Relaxed structures: GaAs/Al0.25Ga0.75As0.625P0.375 on GaAs(001)

Each layer is strained to the substrate's lattice, and an alloy is one quasirandom cell.

A superlattice of the two layers (Al7As39Ga41P9), relaxed in r2SCAN:
96
Lattice="7.9917 0 0 0 7.9917 0 0 0 33.467" pbc="T T T"
Ga 0.004 0.005 0.701
Ga 3.992 0.005 0.701
Ga 4.001 3.991 0.714
Ga 7.986 3.991 0.716
As 1.998 0.004 2.119
As 5.994 0.004 2.115
As 1.998 3.992 2.12
As 5.993 3.992 2.133
Ga 1.998 1.998 3.536
Ga 5.994 1.995 3.54
Ga 1.998 5.994 3.53
Ga 5.994 5.997 3.533
As 0.001 5.995 4.946
As 3.995 5.996 4.946
As 0.001 1.996 4.95
As 3.995 1.996 4.951
Ga 0 3.997 6.36
Ga 3.996 3.997 6.36
Ga 0.001 7.991 6.362
Ga 3.995 7.991 6.362
As 1.998 -0.001 7.775
As 5.994 -0.001 7.775
As 1.998 3.997 7.774
As 5.994 3.997 7.774
Ga 1.998 1.997 9.186
Ga 5.994 1.998 9.187
Ga 1.998 5.995 9.187
Ga 5.994 5.994 9.188
As 0.001 1.996 10.601
As 3.995 1.997 10.601
As 0.001 5.995 10.603
As 3.995 5.995 10.603
Ga 0 0 12.019
Ga 3.996 0 12.019
Ga 0.003 3.995 12.013
Ga 3.992 3.995 12.014
As 1.998 0.001 13.435
As 5.994 0.001 13.435
As 1.997 3.994 13.433
As 5.994 3.994 13.416
Ga 5.993 2.009 14.841
Ga 1.999 5.992 14.846
Ga 5.993 5.982 14.833
Ga 1.998 1.998 14.853
As 4.001 2.002 16.258
As 7.986 2.006 16.255
As 4.001 5.988 16.257
As 7.986 5.985 16.255
Al 4.038 0.001 17.657
Ga 7.953 0.001 17.652
Ga 0.001 3.995 17.684
Ga 3.996 3.995 17.681
As 1.998 0.003 19.025
P 5.995 0.003 19.01
P 1.998 3.992 19.008
P 5.995 3.992 19.005
Al 5.995 2.003 20.327
Al 5.995 5.988 20.313
Ga 1.995 2.054 20.388
Ga 1.995 5.937 20.375
As 4.015 2.012 21.772
As 7.972 2.015 21.775
As 4.016 5.98 21.75
As 7.971 5.978 21.753
Ga 4.047 4.008 23.196
Ga 7.942 4.008 23.2
Ga 0 7.981 23.158
Al 3.996 7.981 23.151
As 1.998 4.014 24.561
P 5.994 4.014 24.562
As 2.001 7.973 24.565
As 5.991 7.976 24.564
Ga 1.998 2.002 25.938
Ga 5.994 2.054 25.893
Ga 5.995 5.94 25.963
Ga 1.996 5.988 26.011
As 4.011 2.012 27.319
As 7.977 2.015 27.316
P 4.011 5.978 27.311
P 7.977 5.976 27.311
Al 4.05 7.942 28.65
Ga 7.939 7.942 28.647
Ga -0.001 4.045 28.7
Ga 3.996 4.045 28.697
P 1.998 4.016 30.018
P 5.994 4.013 30.023
As 1.998 7.976 29.997
P 5.994 7.974 30.019
Al 5.995 2.001 31.314
Al 5.995 5.991 31.349
Ga 1.996 2.042 31.354
Ga 1.996 5.954 31.387
As 4.006 2.005 32.748
As 7.981 2.006 32.751
As 4.005 5.988 32.773
As 7.981 5.986 32.775
